Relaxed structures: Cmc21 Zn2PN3(100) on P63mc GaN(10-10)

2 cells of Zn2PN3(100) on 3 of GaN(10-10), with [010] along [0001]; the film is strained by −3.0% and −4.7% in the plane and +3.2% along its normal. The learned potential PET-MAD placed the film on the substrate, for up to three pairs of terminations. DFT then relaxed up to 6 Å on each side of the interface, with the rest of the substrate held and the rest of the film rigid, and the same atoms of each slab alone.

The interface (42 Ga, 90 N, 16 P and 32 Zn atoms), relaxed in r2SCAN+rVV10:
180
Lattice="0 5.1828 0 -9.5471 0 0 0 0 50.4" pbc="T T F"
N -6.364 3.224 6.815
N -3.182 3.224 6.815
N 0.001 3.224 6.815
Ga -6.366 5.015 7.079
Ga -3.183 5.015 7.079
Ga -0.001 5.015 7.079
Ga -7.954 2.605 7.62
Ga -4.772 2.605 7.62
Ga -1.59 2.605 7.62
N -7.957 0.658 7.694
N -4.774 0.658 7.694
N -1.592 0.658 7.694
N -7.955 3.223 9.54
N -4.773 3.223 9.54
N -1.59 3.223 9.54
Ga -7.957 5.163 9.594
Ga -4.774 5.163 9.594
Ga -1.592 5.163 9.594
Ga -9.546 2.606 10.448
Ga -6.364 2.606 10.448
Ga -3.181 2.606 10.448
N -6.367 0.646 10.458
N -3.184 0.646 10.458
N -0.002 0.646 10.458
Ga -6.365 0 12.297
Ga -3.182 0 12.297
Ga 0 0 12.297
N -6.365 3.23 12.297
N -3.182 3.23 12.297
N 0 3.23 12.297
N -7.956 0.639 13.215
N -4.774 0.639 13.215
N -1.591 0.639 13.215
Ga -7.956 2.591 13.215
Ga -4.774 2.591 13.215
Ga -1.591 2.591 13.215
Ga -7.956 0 15.053
Ga -4.774 0 15.053
Ga -1.591 0 15.053
N -7.956 3.23 15.053
N -4.774 3.23 15.053
N -1.591 3.23 15.053
N -6.365 0.639 15.971
N -3.182 0.639 15.971
N 0 0.639 15.971
Ga -6.365 2.591 15.971
Ga -3.182 2.591 15.971
Ga 0 2.591 15.971
Ga -6.365 0 17.809
Ga -3.182 0 17.809
Ga 0 0 17.809
N -6.365 3.23 17.809
N -3.182 3.23 17.809
N 0 3.23 17.809
N -7.956 0.639 18.727
N -4.774 0.639 18.727
N -1.591 0.639 18.727
Ga -7.956 2.591 18.727
Ga -4.774 2.591 18.727
Ga -1.591 2.591 18.727
Ga -4.771 0.005 20.542
Ga -8.005 0.005 20.574
Ga -1.544 0.003 20.572
N -8.01 3.232 20.584
N -4.769 3.235 20.558
N -1.534 3.229 20.587
N -6.388 0.648 21.369
N -3.154 0.643 21.383
Ga -6.397 2.582 21.404
Ga -3.144 2.578 21.412
N -0.005 0.62 21.597
Ga -9.543 2.576 21.616
Ga -6.368 0.033 23.211
Ga -3.171 0.022 23.225
N -6.398 3.28 23.243
N -3.134 3.265 23.258
Ga -0.009 0.011 23.536
N -9.543 3.211 23.598
Ga -4.769 2.508 23.796
N -4.775 0.722 23.882
N -7.854 0.65 24.198
N -1.695 0.607 24.272
Ga -7.818 2.537 24.329
Ga -1.714 2.499 24.339
Zn -7.446 5.176 26.027
Zn -2.473 5.15 26.014
N -7.089 3.135 26.203
N -2.112 3.119 26.226
Zn -5.146 3.437 26.334
N -9.327 0.056 26.514
Zn -0.218 3.442 26.487
N -4.375 5.117 26.524
N -6.606 0.947 27.666
N -4.229 2.283 27.694
P -7.346 2.438 27.698
P -2.555 2.464 27.669
P -4.904 0.743 27.752
P -0.184 0.761 27.842
N -1.852 0.974 27.795
N -9.001 2.272 27.85
N -6.865 3.219 29.014
N -2.17 3.255 29.023
N -9.313 0.088 29.238
N -4.589 0.138 29.213
Zn -4.918 3.382 29.346
Zn -7.339 5.109 29.346
Zn -0.226 3.385 29.413
Zn -2.627 5.137 29.376
Zn -7.339 2.56 30.897
Zn -2.58 2.558 30.904
Zn -4.987 0.827 30.99
Zn -0.202 0.816 30.992
N -6.942 0.654 31.178
N -2.162 0.659 31.184
N -9.298 2.707 31.193
N -4.535 2.719 31.182
P -4.944 3.433 32.558
P -0.171 3.433 32.558
N -6.63 3.608 32.558
N -1.857 3.608 32.558
N -9.018 4.943 32.557
N -4.245 4.943 32.557
P -7.331 5.118 32.558
P -2.558 5.118 32.558
N -6.917 0.65 33.928
N -2.144 0.65 33.928
N -9.306 2.718 33.928
N -4.532 2.718 33.928
Zn -4.956 0.819 34.17
Zn -0.182 0.819 34.17
Zn -7.346 2.549 34.17
Zn -2.572 2.549 34.17
Zn -4.958 3.41 35.752
Zn -0.185 3.41 35.752
Zn -7.345 5.141 35.751
Zn -2.572 5.141 35.751
N -9.304 0.126 35.993
N -4.531 0.126 35.993
N -6.919 3.242 35.993
N -2.146 3.242 35.993
P -4.944 0.841 37.363
P -0.171 0.841 37.363
N -6.63 1.016 37.363
N -1.857 1.016 37.363
N -9.018 2.352 37.363
N -4.245 2.352 37.363
P -7.331 2.527 37.364
P -2.558 2.527 37.364
N -9.306 0.127 38.734
N -4.532 0.127 38.734
N -6.917 3.242 38.733
N -2.144 3.242 38.733
Zn -4.959 3.407 38.986
Zn -0.185 3.407 38.986
Zn -7.348 5.143 38.986
Zn -2.574 5.143 38.986
Zn -4.973 0.814 40.537
Zn -0.2 0.814 40.537
Zn -7.361 2.557 40.537
Zn -2.587 2.557 40.537
N -6.931 0.66 40.803
N -2.158 0.66 40.803
N -9.318 2.71 40.804
N -4.544 2.71 40.804
P -4.95 3.421 42.19
P -0.177 3.421 42.19
N -6.633 3.613 42.159
N -1.86 3.613 42.159
N -9.02 4.94 42.159
N -4.247 4.94 42.159
P -7.337 5.132 42.19
P -2.563 5.132 42.19
N -6.962 0.618 43.597
N -2.188 0.618 43.597
Zn -5.069 0.898 43.579
Zn -0.296 0.898 43.579
Zn -7.458 2.471 43.579
Zn -2.685 2.471 43.579
N -9.35 2.751 43.596
N -4.576 2.751 43.596

The strained slab of Cmc21 Zn2PN3(100) alone (48 N, 16 P and 32 Zn atoms), relaxed in r2SCAN+rVV10:
96
Lattice="0 5.1828 0 -9.5471 0 0 0 0 30.72" pbc="T T F"
N -9.348 0.152 6.718
N -4.574 0.152 6.718
N -6.961 3.204 6.718
N -2.188 3.204 6.718
Zn -5.062 3.475 6.734
Zn -0.289 3.475 6.734
Zn -7.449 5.065 6.734
Zn -2.675 5.065 6.734
P -4.945 0.827 8.124
P -0.171 0.827 8.124
P -7.332 2.529 8.124
P -2.558 2.53 8.124
N -6.624 1.015 8.166
N -1.85 1.015 8.166
N -9.011 2.341 8.167
N -4.238 2.341 8.166
N -9.315 0.114 9.516
N -4.541 0.114 9.516
N -6.928 3.243 9.516
N -2.154 3.243 9.516
Zn -4.973 3.399 9.782
Zn -0.199 3.399 9.782
Zn -7.36 5.14 9.782
Zn -2.586 5.14 9.782
Zn -4.965 0.805 11.334
Zn -0.192 0.805 11.334
Zn -7.352 2.551 11.334
Zn -2.578 2.551 11.334
N -6.923 0.653 11.585
N -2.149 0.653 11.585
N -9.309 2.703 11.585
N -4.536 2.703 11.585
P -4.941 3.426 12.955
P -0.168 3.426 12.955
N -6.627 3.602 12.955
N -1.854 3.602 12.955
N -9.015 4.937 12.954
N -4.242 4.937 12.954
P -7.328 5.112 12.955
P -2.555 5.112 12.955
N -6.914 0.644 14.325
N -2.141 0.644 14.325
N -9.303 2.712 14.325
N -4.529 2.712 14.325
Zn -4.953 0.813 14.567
Zn -0.179 0.813 14.567
Zn -7.343 2.543 14.567
Zn -2.569 2.543 14.567
Zn -4.955 3.404 16.149
Zn -0.182 3.404 16.149
Zn -7.342 5.134 16.148
Zn -2.569 5.134 16.148
N -9.301 0.12 16.39
N -4.528 0.12 16.39
N -6.916 3.236 16.39
N -2.143 3.236 16.39
P -4.941 0.835 17.76
P -0.168 0.835 17.76
N -6.627 1.01 17.76
N -1.854 1.01 17.76
N -9.015 2.345 17.76
N -4.242 2.345 17.76
P -7.328 2.521 17.761
P -2.555 2.521 17.761
N -9.303 0.121 19.131
N -4.529 0.121 19.131
N -6.914 3.236 19.13
N -2.141 3.236 19.13
Zn -4.956 3.401 19.383
Zn -0.182 3.401 19.383
Zn -7.345 5.137 19.384
Zn -2.571 5.137 19.384
Zn -4.97 0.807 20.934
Zn -0.197 0.807 20.934
Zn -7.358 2.55 20.934
Zn -2.584 2.55 20.934
N -6.928 0.654 21.2
N -2.155 0.654 21.2
N -9.315 2.703 21.201
N -4.541 2.703 21.201
P -4.947 3.415 22.587
P -0.174 3.415 22.587
N -6.63 3.607 22.556
N -1.857 3.607 22.556
N -9.017 4.934 22.556
N -4.244 4.934 22.556
P -7.334 5.126 22.587
P -2.56 5.126 22.587
N -6.959 0.612 23.994
N -2.185 0.612 23.994
Zn -5.066 0.892 23.976
Zn -0.293 0.892 23.976
Zn -7.455 2.465 23.976
Zn -2.682 2.465 23.976
N -9.347 2.745 23.994
N -4.573 2.745 23.994
